Relaxed crystal structures

Ta2W2O11 (R-3m), relaxed in r2SCAN+rVV10:
{"group": "R-3m", "cell": {"a": 5.644, "c": 24.981}, "sites": [["Ta", "6c", 0, 0, 0.1271], ["W", "6c", 0, 0, 0.3843], ["O", "6c", 0, 0, 0.3153], ["O", "9d", 0.5, 0, 0.5], ["O", "18h", 0.1611, 0.8389, 0.0754]]}

Li2W2O7 (P-1), relaxed in r2SCAN+rVV10:
{"group": "P-1", "cell": {"a": 5.032, "b": 7.037, "c": 8.237, "alpha": 69.42, "beta": 77.69, "gamma": 85.27}, "sites": [["Li", "2i", 0.139, 0.4974, 0.2748], ["Li", "2i", 0.3061, 0.2414, 0.9004], ["W", "2i", 0.1852, 0.9502, 0.3345], ["W", "2i", 0.3018, 0.7462, 0.8248], ["O", "2i", 0.0484, 0.1058, 0.1284], ["O", "2i", 0.0719, 0.7098, 0.3719], ["O", "2i", 0.176, 0.5221, 0.8206], ["O", "2i", 0.1806, 0.915, 0.5761], ["O", "2i", 0.3518, 0.2509, 0.299], ["O", "2i", 0.3568, 0.6844, 0.0416], ["O", "2i", 0.4614, 0.063, 0.7667]]}

RbTaO3 (C2/m), relaxed in r2SCAN+rVV10:
{"group": "C2/m", "cell": {"a": 9.586, "b": 8.495, "c": 8.101, "beta": 95.46}, "sites": [["Rb", "4g", 0, 0.2324, 0], ["Rb", "4i", 0.3379, 0, 0.2606], ["Ta", "4h", 0, 0.1894, 0.5], ["Ta", "4i", 0.2613, 0, 0.6976], ["O", "4i", 0.1228, 0, 0.4476], ["O", "4i", 0.3335, 0, 0.9125], ["O", "8j", 0.1132, 0.34, 0.3968], ["O", "8j", 0.1207, 0.1677, 0.713]]}

Ag2W2O7 (P-1), relaxed in r2SCAN+rVV10:
{"group": "P-1", "cell": {"a": 5.995, "b": 6.994, "c": 7.561, "alpha": 72.49, "beta": 85.04, "gamma": 75.46}, "sites": [["Ag", "2i", 0.221, 0.2113, 0.247], ["Ag", "2i", 0.2256, 0.8365, 0.5364], ["W", "2i", 0.2293, 0.2507, 0.7236], ["W", "2i", 0.2286, 0.7886, 0.044], ["O", "2i", 0.076, 0.782, 0.2961], ["O", "2i", 0.1061, 0.1417, 1.0034], ["O", "2i", 0.1546, 0.5135, 0.7018], ["O", "2i", 0.281, 0.5303, 0.0645], ["O", "2i", 0.3034, 0.9028, 0.8012], ["O", "2i", 0.3453, 0.2352, 0.503], ["O", "2i", 0.485, 0.812, 0.1523]]}
